Relaxed structures from a DFT study of an O vacancy near the interface of SiO2 on Si(001) (model 2)

They can include metastable forms and reference structures, such as a clean host or a free molecule. Learned potentials proposed many of the starting structures, and made any amorphous part.

A periodic cell (H12O167Si334, charge +1, net moment 1 μB), relaxed in HSE06:
513
Lattice="12.1738 12.1738 0 -12.1738 12.1738 0 0.0833 -0.0539 29.9199" pbc="T T T"
H -0.066 8.151 0.067
H -0.106 20.315 0.07
Si -3.113 6.943 0.234
Si -3.128 19.133 0.303
Si -5.118 10.738 0.548
Si 4.114 5.26 0.644
Si 7.049 10.756 0.558
O -4.329 7.921 0.689
Si 4.106 17.421 0.683
O 7.814 7.911 0.755
Si -11.23 12.584 0.833
Si 0.949 12.583 0.845
O -3.568 5.567 0.949
O -3.57 17.728 0.967
Si -2.119 3.011 1.117
O 3.908 6.801 1.077
Si -1.019 7.746 1.114
H -8.623 13.403 1.12
O 3.851 18.963 1.086
Si -1.028 19.929 1.149
Si 0.013 4.099 1.235
O -10.123 11.429 1.168
O 2.055 11.427 1.174
H 3.535 13.4 1.159
Si -7.237 13.926 1.237
Si 4.92 13.932 1.247
Si -2.088 15.186 1.159
Si -1.245 11.637 1.29
Si 10.924 11.646 1.285
Si 0.037 16.289 1.258
O 2.988 9.094 1.901
O 2.978 21.27 1.907
Si -4.855 8.838 1.96
Si 7.302 8.866 1.998
Si -6.009 12.214 2.224
Si 6.16 12.227 2.231
Si 1.135 2.34 2.303
Si -3.439 4.59 2.256
Si 1.14 14.512 2.318
Si -3.43 16.76 2.281
Si 3.55 7.648 2.426
Si -7.416 15.94 2.351
Si 4.742 15.932 2.385
Si 3.535 19.824 2.435
Si -0.124 6.064 2.485
Si -1.174 9.645 2.488
Si -9.658 10.562 2.472
Si 2.521 10.556 2.474
Si -2.24 13.311 2.517
Si 9.926 13.323 2.501
Si -0.121 18.247 2.51
Si -1.178 21.839 2.499
Si -6.588 8.002 3.518
Si 5.58 8.011 3.539
Si -3.14 9.184 3.636
Si -7.812 11.491 3.621
Si 4.362 11.491 3.626
Si -5.436 16.441 3.555
Si 6.738 16.444 3.551
Si 2.971 3.01 3.666
Si 1.799 6.671 3.709
Si 9.034 9.2 3.652
Si -4.239 12.827 3.656
Si 7.937 12.834 3.655
Si 2.963 15.175 3.694
Si 1.797 18.854 3.734
Si -1.902 5.455 3.84
Si 0.642 10.214 3.844
Si -0.52 1.814 3.884
Si -0.515 13.982 3.898
Si -1.898 17.634 3.86
Si 0.641 22.399 3.85
Si -6.049 6.122 4.904
Si 6.128 6.123 4.909
Si 2.393 4.83 5.049
Si -7.239 9.711 5.027
Si 4.932 9.717 5.04
Si -3.686 10.984 5.033
Si 8.491 10.999 5.043
Si -8.494 13.339 4.969
Si 3.68 13.33 4.982
Si -4.872 14.642 5.004
Si 7.306 14.648 5.002
Si -2.541 7.345 5.056
Si 0.051 12.096 5.143
Si 2.387 17.003 5.063
Si -2.54 19.529 5.067
Si 0.046 24.282 5.141
Si -1.205 3.65 5.168
Si 1.222 8.417 5.177
Si -1.204 15.821 5.179
Si 1.216 20.604 5.19
Si 4.287 5.47 6.311
Si 4.287 17.644 6.312
Si -4.326 6.694 6.411
Si -0.677 7.875 6.437
Si -9.074 9.092 6.414
Si 3.097 9.087 6.414
Si -5.476 10.349 6.415
Si 6.703 10.355 6.419
Si -1.841 11.528 6.411
Si 10.335 11.54 6.419
Si -10.279 12.737 6.417
Si 1.896 12.727 6.424
Si -6.694 13.993 6.357
Si 5.486 13.994 6.356
Si -3.069 15.196 6.437
Si 9.108 15.2 6.434
Si -4.323 18.871 6.417
Si 0.618 4.262 6.486
Si 0.615 16.437 6.499
Si -0.68 20.06 6.45
Si 3.674 7.26 7.746
Si -6.092 12.172 7.744
Si 6.092 12.179 7.744
Si -7.301 15.823 7.718
Si 4.874 15.821 7.715
Si 3.669 19.434 7.743
Si 1.244 2.39 7.772
Si -3.684 4.862 7.768
Si -0.039 6.075 7.817
Si -4.908 8.515 7.773
Si 7.273 8.523 7.776
Si -1.244 9.713 7.782
Si -9.702 10.918 7.777
Si 2.476 10.91 7.78
Si -2.446 13.352 7.767
Si 9.731 13.362 7.773
Si 1.244 14.559 7.773
Si -3.682 17.037 7.769
Si -0.041 18.256 7.824
Si -1.246 21.9 7.794
Si -0.597 1.77 9.121
Si 3.058 3.026 9.115
Si 1.826 6.7 9.115
Si -6.725 7.896 9.13
Si 5.458 7.905 9.13
Si -3.076 9.1 9.121
Si 9.098 9.115 9.134
Si 0.612 10.318 9.111
Si -7.896 11.557 9.124
Si 4.29 11.558 9.116
Si -4.266 12.739 9.112
Si 7.913 12.748 9.118
Si -0.598 13.937 9.114
Si 3.061 15.199 9.112
Si -5.497 16.409 9.124
Si 6.675 16.405 9.124
Si 1.824 18.883 9.12
Si 0.61 22.504 9.122
Si -1.864 5.445 9.152
Si -1.865 17.624 9.156
Si 2.429 17.037 10.444
Si -1.245 3.585 10.463
Si 2.428 4.861 10.451
Si 6.085 6.086 10.469
Si -2.461 7.297 10.484
Si 1.216 8.518 10.496
Si -7.331 9.73 10.483
Si 4.866 9.744 10.483
Si -3.667 10.92 10.483
Si 8.51 10.938 10.501
Si 0.007 12.115 10.501
Si 12.173 12.127 10.518
Si -8.525 13.364 10.489
Si 3.664 13.362 10.479
Si -4.903 14.545 10.46
Si 7.272 14.549 10.469
Si -1.243 15.757 10.455
Si 6.077 18.249 10.47
Si -2.46 19.481 10.488
Si 1.211 20.7 10.506
Si 0.586 4.238 11.779
Si 4.26 5.466 11.806
Si -4.283 6.698 11.834
Si -0.638 7.917 11.839
Si 3.041 9.163 11.845
Si -5.505 10.331 11.822
Si 6.675 10.364 11.848
Si 1.858 12.712 11.846
Si -3.071 15.113 11.799
Si 9.101 15.115 11.813
Si 0.589 16.412 11.769
Si 4.251 17.635 11.813
Si -4.281 18.895 11.84
Si -9.151 9.166 11.872
Si -1.828 11.478 11.852
Si 10.341 11.498 11.884
Si -10.333 12.727 11.873
Si -6.708 13.944 11.859
Si 5.467 13.95 11.868
Si -0.644 20.104 11.851
Si 1.226 2.431 13.128
Si -3.693 4.802 13.084
Si -0.067 6.052 13.122
Si 3.674 7.317 13.128
Si 1.255 14.594 13.089
Si -3.692 16.982 13.062
Si -0.07 18.227 13.115
Si 3.651 19.478 13.142
Si -4.862 8.555 13.192
Si 7.33 8.588 13.208
Si -6.179 12.085 13.233
Si -2.485 13.28 13.187
Si 9.677 13.301 13.229
Si -7.292 15.813 13.16
Si 4.879 15.813 13.173
Si -1.208 9.697 13.299
Si -9.771 10.929 13.344
Si 2.429 10.915 13.315
Si 6.005 12.119 13.276
Si -1.213 21.884 13.322
Si -0.594 1.788 14.442
Si 1.788 6.72 14.365
Si -0.564 13.927 14.375
Si -1.929 17.584 14.433
Si 1.765 18.883 14.387
Si 3.057 3.031 14.482
Si -1.92 5.399 14.45
Si -6.691 7.921 14.501
Si 5.501 7.941 14.497
Si 3.054 15.186 14.486
Si -5.446 16.422 14.496
Si 6.717 16.426 14.518
Si -3.068 9.108 14.646
Si -4.34 12.638 14.551
Si 7.824 12.696 14.625
Si 9.107 9.156 14.691
Si 0.61 10.307 14.72
Si -7.937 11.483 14.74
Si 4.23 11.48 14.753
Si 0.577 22.506 14.767
Si 2.522 4.969 15.684
Si -1.21 15.727 15.682
Si 2.494 17.111 15.691
Si -1.22 3.587 15.775
Si -5.856 6.172 15.816
Si -2.804 7.08 15.841
Si -4.816 14.569 15.786
Si -5.833 18.354 15.79
Si -2.801 19.271 15.843
Si 0.01 12.282 15.933
Si -8.537 13.454 15.939
Si 7.335 14.628 15.885
Si -0.044 0.14 16.005
Si 1.141 8.325 15.954
Si 3.6 13.435 15.965
Si 1.119 20.501 15.975
Si -7.363 9.532 16.086
Si 4.841 9.544 16.107
Si -3.729 10.901 16.079
Si 8.457 10.967 16.156
O -4.336 6.632 16.417
O -4.326 18.808 16.417
Si 0.539 16.619 16.926
Si 0.582 4.498 16.951
Si 4.218 6.016 17.009
Si -2.792 14.573 16.954
Si 4.166 18.149 17.037
Si -0.728 7.292 17.102
Si -2.049 12.307 17.083
Si -0.739 19.44 17.116
Si 10.073 12.445 17.218
Si 5.472 14.149 17.21
Si -6.636 14.161 17.161
Si 9.319 14.769 17.172
Si 3.193 8.199 17.267
Si -10.406 13.108 17.329
Si 3.175 20.353 17.275
Si 1.72 13.106 17.372
Si -5.465 9.903 17.49
O -0.13 17.989 17.541
O -0.087 5.867 17.592
Si 6.717 9.939 17.556
O -6.857 15.49 18.079
H -10.028 11.989 18.226
H 2.093 11.964 18.242
O -6.179 12.997 18.191
O 6.02 13.001 18.212
O 5.056 15.403 18.156
Si 1.454 3.026 18.506
O -0.909 8.127 18.478
O -3.04 3.353 18.64
Si 1.243 15.186 18.591
O -0.888 20.165 18.553
Si 4.277 4.396 18.689
Si 4.077 16.54 18.756
O 2.99 8.495 18.878
Si -6.188 11.575 18.931
O 2.987 20.664 18.884
O 2.894 3.618 19.022
Si 6 11.61 19.014
O 9.975 10.155 19.127
O 2.648 15.839 19.162
Si -4.953 8.355 19.32
O -2.314 10.183 19.25
Si -1.67 11.663 19.279
O -3.389 7.858 19.415
Si 7.257 8.423 19.412
Si 10.494 11.666 19.368
O -5.95 7.063 19.47
Si -1.979 8.645 19.546
O -3.364 20.072 19.522
O 6.282 7.116 19.63
O -7.655 11.355 19.583
O 4.507 11.41 19.623
Si -1.925 20.818 19.573
O 0.501 2.963 19.813
O -0.132 11.71 19.831
O 0.101 15.111 19.799
O -0.109 23.921 19.814
O 4.89 4.921 20.108
O 4.756 17.095 20.116
O -5.122 11.698 20.163
O 7.047 11.706 20.25
Si 8.917 15.373 20.24
O -2.547 12.437 20.408
Si 2.903 8.334 20.482
H -5.213 9.181 20.523
O 7.908 14.148 20.511
O -4.405 14.222 20.541
Si 2.939 20.493 20.492
H 7.002 9.262 20.604
O 9.637 12.213 20.629
Si 5.346 18.502 20.641
Si 5.321 6.357 20.691
O -9.836 12.216 20.776
O 2.303 12.221 20.807
O -1.844 2.879 20.946
O 1.407 7.928 20.923
Si -8.527 11.267 20.933
Si -4.064 12.634 20.884
O -3.91 4.492 20.969
O 4.013 7.25 21.005
O -1.241 8.61 20.97
Si 3.633 11.288 20.968
Si 8.12 12.63 21.016
O 4.08 19.454 21.004
O 1.449 20.076 20.955
O -1.181 20.857 20.996
Si -11.417 12.127 21.137
Si -0.264 2.764 21.208
O -8.944 9.74 21.184
O 3.227 9.745 21.178
Si 0.726 12.105 21.158
O -3.831 16.927 21.194
Si -0.432 14.904 21.314
Si -3.629 15.336 21.352
O -2.086 14.984 21.494
Si -0.003 7.896 21.717
Si 0.042 20.112 21.746
O 0.193 1.322 21.771
O -0.45 6.354 21.815
O 0.117 13.47 21.79
O -5.872 5.958 21.903
O -0.454 18.579 21.85
O -6.004 18.152 22.073
O -7.616 11.706 22.187
O 4.526 11.718 22.232
O 0.64 23.146 22.228
O 0.121 3.845 22.327
O 0.634 10.959 22.26
H -4.139 12.474 22.344
O 0.086 16.045 22.305
Si 7.358 16.956 22.294
H 7.945 12.494 22.463
Si -4.761 17.261 22.509
O -4.914 15.521 22.737
O 6.62 15.583 22.753
Si -0.158 5.284 22.973
Si -0.148 17.485 22.975
O 0.097 8.628 23.169
O 0.155 20.839 23.2
O -6.939 13.743 23.536
Si 0.099 22.426 23.547
O -3.907 5.238 23.562
Si 0.07 10.201 23.552
O 1.163 5.796 23.727
Si -7.47 12.202 23.702
O 4.996 13.746 23.743
O 1.177 17.938 23.74
O -1.424 10.779 23.8
O 10.768 10.785 23.817
Si 4.623 12.185 23.769
O -3.941 17.652 23.821
O -1.348 5.315 24.045
Si -5.831 14.774 24.02
O -1.354 17.516 24.041
Si 6.135 14.819 24.095
O 3.185 11.921 24.455
O -8.894 12.063 24.453
Si -2.749 4.811 24.62
O -6.375 11.403 24.555
O 5.752 11.395 24.595
O -6.536 16.065 24.637
O -2.627 3.2 24.748
O 1.014 10.483 24.838
O -3.907 10.71 24.803
O 8.248 10.658 24.786
O 7.346 14.037 24.847
O -2.669 15.446 24.767
Si -2.698 17.07 24.752
O 1.078 22.776 24.793
O 3.285 5.178 24.927
O 5.604 6.439 24.887
O -5.76 8.889 24.942
O -4.764 14.016 24.941
O 5.647 18.537 24.946
O 6.373 8.903 24.996
Si -2.381 11.136 25.048
Si 9.766 11.123 25.04
O 3.265 17.416 25.037
O 5.495 15.925 25.07
Si 1.707 5.404 25.178
O 9.689 12.737 25.238
O -2.41 12.767 25.231
Si 1.682 17.569 25.216
Si 4.813 5.109 25.335
Si -5.389 10.406 25.342
Si 6.767 10.423 25.363
Si 2.414 10.975 25.5
Si -9.701 11.084 25.465
Si -3.236 14.125 25.517
Si 8.849 14.106 25.458
Si 4.779 17.288 25.499
O 1.019 3.994 25.615
O 1.017 16.138 25.628
Si -6.092 7.616 25.867
Si 6.059 7.618 25.895
O 3.329 9.704 25.904
O -8.794 9.804 25.854
O -2.988 5.485 26.074
O 1.388 6.621 26.201
O -1.807 10.22 26.238
O -2.848 17.687 26.223
O 1.274 18.781 26.21
O -1.831 22.376 26.234
O -9.218 14.706 26.536
O 2.921 14.623 26.657
O -4.799 19.372 26.729
O 0.484 1.576 26.835
Si 1.406 2.929 26.777
O -4.797 7.255 26.758
Si 1.39 15.092 26.819
O 4.882 5.027 26.934
O -7.316 7.941 26.864
O 4.862 7.885 26.94
O -9.981 11.821 26.87
O 2.153 11.752 26.886
O 0.468 13.735 26.86
O -5.492 10.561 26.963
O 6.693 10.589 26.988
O 8.788 14.405 27.04
O -3.28 14.429 27.083
O 4.774 17.35 27.113
Si -8.419 9.04 27.242
H -8.564 14.714 27.239
H 3.642 14.867 27.244
Si -3.893 6.034 27.298
Si 3.752 8.993 27.304
Si -3.872 18.221 27.366
O -0.116 8.505 27.477
O -0.141 20.683 27.503
Si 1.128 7.43 27.586
Si -1.004 9.877 27.588
Si 1.112 19.622 27.587
Si -1.018 22.062 27.582
Si -11.24 12.42 27.68
Si 0.93 12.406 27.702
O -4.804 16.964 27.803
O 7.321 16.991 27.789
O -0.115 23.383 27.841
O -0.13 11.205 27.892
O 2.441 20.514 27.859
O 2.452 8.296 27.957
O -6.683 15.056 28.079
O 5.431 15.105 28.11
Si -6.356 16.645 28.108
O 1.166 3.695 28.159
O 1.106 15.908 28.166
Si 5.785 16.693 28.172
O -7.723 10.05 28.311
O 4.459 10.04 28.325
O -6.64 12.458 28.287
O 5.489 12.474 28.294
Si -6.31 10.86 28.362
Si 5.854 10.885 28.373
O -3.019 6.594 28.544
O -2.843 12.324 28.528
O 9.306 12.341 28.527
Si -3.237 13.888 28.596
Si 8.881 13.901 28.555
O -3.05 18.829 28.608
O 0.911 6.279 28.717
O -2.135 9.783 28.765
O 0.972 18.493 28.756
O -2.138 21.985 28.77
Si -6.268 13.828 29.067
Si 5.859 13.854 29.063
O -10.882 12.912 29.181
O 1.299 12.914 29.195
Si 1.294 4.797 29.311
O -4.677 13.976 29.308
O 7.454 13.985 29.298
Si 1.314 16.991 29.325
O -2.31 2.661 29.428
O -2.262 14.818 29.47
O -6.742 17.327 29.505
Si -2.746 11.08 29.606
Si 9.415 11.104 29.605
O 5.485 17.314 29.621
O 2.854 4.751 29.786
O 2.883 16.888 29.77
